Relaxed structures from a DFT study of the aqueous cleavage of the Si-O bond of Si(OH)3-OSi(OH)3 (a cluster model of SiO2) by HO2⁻ (keeping its O-O bond); 3 further explicit waters

They can include metastable forms and fragments. Learned potentials proposed many of the starting structures.

The reactants' complex (13 H, 12 O and 2 Si atoms, charge -1, singlet), relaxed in B3LYP-D4 in a continuum of water:
27
pbc="F F F"
O 2.689 0.709 -0.825
Si 1.209 0.512 -1.472
O 0.231 1.704 -0.925
O 1.3 0.679 -3.099
O 0.599 -0.957 -1.111
Si 0.106 -1.876 0.168
O 0.832 -3.328 -0.152
O 0.448 -1.234 1.574
O -1.544 -2.068 0.042
O 0.137 1.976 1.807
O -0.753 0.924 2.237
O -2.936 0.301 0.642
O -2.313 1.612 -1.633
O 2.873 -0.192 1.693
H 2.823 0.411 0.12
H -0.725 1.713 -1.232
H 1.758 -0.004 -3.611
H 0.706 -4.034 0.498
H -0.249 0.056 2
H -1.882 -2.486 -0.764
H -2.243 0.669 1.238
H -2.647 1.166 -0.808
H -2.575 -0.584 0.417
H 0.12 1.911 0.817
H -2.752 2.475 -1.658
H 1.956 -0.608 1.724
H 2.833 0.553 2.312

The products' complex (13 H, 12 O and 2 Si atoms, charge -1, singlet), relaxed in B3LYP-D4 in a continuum of water:
27
pbc="F F F"
O 1.93 0.399 0.804
Si 0.654 1.145 1.555
O 0.299 2.449 0.6
O 1.297 1.78 2.945
O -0.589 0.181 1.802
Si -2.154 0.087 -1.222
O -1.448 -1.363 -1.404
O -2.621 0.434 0.286
O -3.386 0.1 -2.293
O -1.08 1.344 -1.563
O -0.401 1.143 -2.83
O 2.291 -2.257 1.258
O -0.409 -2.249 0.916
O 1.979 0.416 -1.92
H 2.117 -0.552 1.018
H -0.159 2.215 -0.234
H 0.667 2.117 3.598
H -1.048 -1.776 -0.591
H -1.85 0.375 0.972
H -3.854 0.933 -2.453
H 0.516 0.874 -2.513
H 2.749 -2.657 0.503
H 1.331 -2.443 1.111
H -0.487 -1.336 1.359
H -0.991 -2.844 1.413
H 1.983 0.439 -0.929
H 2.666 1.044 -2.19

An intermediate (13 H, 12 O and 2 Si atoms, charge -1, singlet), relaxed in B3LYP-D4 in a continuum of water:
27
pbc="F F F"
O 1.908 2.556 -0.024
Si 1.4 1.048 -0.428
O 1.908 0.731 -1.946
O 2.03 -0.106 0.558
O -0.208 1.1 -0.27
Si -1.595 0.148 -0.204
O -1.571 -0.341 -1.87
O -3.005 1.029 -0.413
O -1.485 -1.482 0.226
O -1.691 1.836 1.974
O -1.655 0.426 1.638
O 0.641 -0.343 2.836
O 1.039 -2.679 -0.258
O 0.69 -1.523 -2.809
H 0.116 -2.389 -0.088
H -0.898 2.179 1.516
H 1.607 -0.181 1.459
H -1.552 -1.658 1.176
H -3.275 1.519 0.378
H 1.561 -1.907 0.041
H -0.19 -1.15 -2.542
H -0.242 -0.071 2.467
H 1.552 -0.105 -2.354
H 0.85 0.318 3.513
H -1.708 0.4 -2.476
H 0.917 -2.1 -2.047
H 2.858 2.746 -0.053
